Relaxed surfaces of NdCuO3 (Pnma)

Miller indices refer to the conventional cell with roughly a = 6.3 Å, b = 7.2 Å, c = 5.3 Å. A slab's termination, or an adsorbate's site, needn't be the most stable one. Unless it was free, the lattice is the bulk crystal's, which may come from another functional.

A (100) slab with H added as an adsorbate (8 Cu, 1 H, 8 Nd and 24 O atoms, net moment 1 μB), relaxed in r2SCAN with the first 12 atoms held:
41
Lattice="5.3382 0 0 0 7.1582 0 0 0 27.1198" pbc="T T F"
O 3.721 3.804 6.636
O 3.719 6.935 6.639
Nd 2.652 1.792 6.987
O 0.518 5.37 7.402
Cu 5.296 3.618 7.495
Cu 5.295 7.122 7.494
O 4.846 1.79 7.658
Nd 2.8 5.37 8.163
O 1.488 0.327 8.474
O 1.488 3.255 8.477
O 4.182 3.89 9.723
O 4.182 6.85 9.722
Nd 0.157 1.796 10.053
O 2.132 5.374 10.535
Cu 2.68 0.002 10.718
Cu 2.682 3.586 10.726
O 3.226 1.793 10.887
Nd 5.214 5.368 11.368
O 1.171 0.331 11.713
O 1.179 3.261 11.732
O 3.851 3.902 12.9
O 3.858 6.849 12.883
Nd 2.55 1.793 13.25
O 0.565 5.371 13.735
Cu 0.024 0.013 13.895
Cu 0.025 3.573 13.899
O 4.801 1.793 14.106
Nd 2.831 5.377 14.526
O 1.523 0.332 14.926
O 1.524 3.249 14.932
O 4.137 3.858 16.113
O 4.138 6.878 16.113
Nd 0.119 1.785 16.451
O 2.137 5.366 16.857
Cu 2.6 3.586 17.1
Cu 2.604 7.146 17.114
O 3.12 1.787 17.639
Nd 5.308 5.37 17.57
O 1.018 0.207 18.013
O 1.03 3.362 18.013
H 2.547 1.807 18.428

A (100) slab with H added as an adsorbate (8 Cu, 1 H, 8 Nd and 24 O atoms, net moment 1 μB), relaxed in r2SCAN with the first 12 atoms held:
41
Lattice="5.3382 0 0 0 7.1582 0 0 0 27.1198" pbc="T T F"
O 3.721 3.804 6.636
O 3.719 6.935 6.639
Nd 2.652 1.792 6.987
O 0.518 5.37 7.402
Cu 5.296 3.618 7.495
Cu 5.295 7.122 7.494
O 4.846 1.79 7.658
Nd 2.8 5.37 8.163
O 1.488 0.327 8.474
O 1.488 3.255 8.477
O 4.182 3.89 9.723
O 4.182 6.85 9.722
Nd 0.16 1.796 10.056
O 2.137 5.372 10.528
Cu 2.688 0.002 10.735
Cu 2.69 3.583 10.742
O 3.239 1.791 10.928
Nd 5.224 5.368 11.339
O 1.174 0.333 11.72
O 1.182 3.254 11.74
O 3.837 3.914 12.894
O 3.844 6.828 12.88
Nd 2.559 1.786 13.294
O 0.582 5.372 13.687
Cu 0.03 3.59 13.864
Cu 0.03 7.153 13.868
O 4.841 1.793 14.073
Nd 2.867 5.375 14.512
O 1.506 0.261 14.908
O 1.512 3.321 14.895
O 4.146 3.949 16.126
O 4.153 6.774 16.12
Nd 0.2 1.801 16.418
O 3.017 1.785 16.761
Cu 2.731 0.06 17.251
Cu 2.728 3.518 17.266
Nd 5.306 5.375 17.592
O 1.067 0.171 17.978
O 1.05 3.414 17.975
O 2.929 5.373 18.122
H 2.477 5.392 18.977

A (100) slab with H added as an adsorbate (8 Cu, 1 H, 8 Nd and 24 O atoms, net moment 1 μB), relaxed in r2SCAN with the first 12 atoms held:
41
Lattice="5.3382 0 0 0 7.1582 0 0 0 27.1198" pbc="T T F"
O 3.721 3.804 6.636
O 3.719 6.935 6.639
Nd 2.652 1.792 6.987
O 0.518 5.37 7.402
Cu 5.296 3.618 7.495
Cu 5.295 7.122 7.494
O 4.846 1.79 7.658
Nd 2.8 5.37 8.163
O 1.488 0.327 8.474
O 1.488 3.255 8.477
O 4.182 3.89 9.723
O 4.182 6.85 9.722
Nd 0.157 1.79 10.052
O 2.135 5.369 10.535
Cu 2.683 3.584 10.726
Cu 2.684 7.154 10.73
O 3.224 1.791 10.888
Nd 5.211 5.367 11.366
O 1.173 0.323 11.717
O 1.175 3.256 11.718
O 3.849 3.912 12.921
O 3.842 6.832 12.908
Nd 2.543 1.794 13.251
O 0.578 5.373 13.728
Cu 0.028 0.003 13.873
Cu 0.029 3.586 13.898
O 4.814 1.792 14.056
Nd 2.835 5.375 14.6
O 1.516 0.314 14.901
O 1.528 3.275 14.925
O 4.168 6.856 16.149
O 4.234 3.93 16.151
Nd 0.084 1.788 16.397
O 2.186 5.388 17.011
Cu 2.636 0.075 17.165
Cu 2.698 3.539 17.165
O 3.253 1.787 17.402
Nd 0.007 5.47 17.584
O 1.02 0.331 18.024
O 1.072 3.297 18.21
H 1.234 2.5 18.739

A (100) slab (8 Cu, 8 Nd and 24 O atoms), relaxed in r2SCAN with the first 12 atoms held:
40
Lattice="5.3382 0 0 0 7.1582 0 0 0 27.1198" pbc="T T F"
O 3.721 3.804 6.636
O 3.719 6.935 6.639
Nd 2.652 1.792 6.987
O 0.518 5.37 7.402
Cu 5.296 3.618 7.495
Cu 5.295 7.122 7.494
O 4.846 1.79 7.658
Nd 2.8 5.37 8.163
O 1.488 0.327 8.474
O 1.488 3.255 8.477
O 4.182 3.89 9.723
O 4.182 6.85 9.722
Nd 0.157 1.79 10.052
O 2.136 5.37 10.539
Cu 2.683 3.583 10.727
Cu 2.684 7.155 10.728
O 3.222 1.79 10.885
Nd 5.211 5.37 11.365
O 1.174 0.322 11.717
O 1.173 3.257 11.716
O 3.842 3.901 12.904
O 3.842 6.837 12.905
Nd 2.543 1.79 13.257
O 0.553 5.369 13.735
Cu 0.014 0.004 13.894
Cu 0.015 3.576 13.892
O 4.805 1.791 14.082
Nd 2.826 5.369 14.569
O 1.512 0.31 14.897
O 1.512 3.271 14.896
O 4.158 6.832 16.146
O 4.157 3.909 16.151
Nd 0.133 1.791 16.457
O 2.178 5.37 16.963
Cu 2.627 0.038 17.128
Cu 2.626 3.545 17.129
O 3.182 1.791 17.197
Nd 5.322 5.372 17.639
O 1.053 0.226 17.987
O 1.051 3.356 17.985
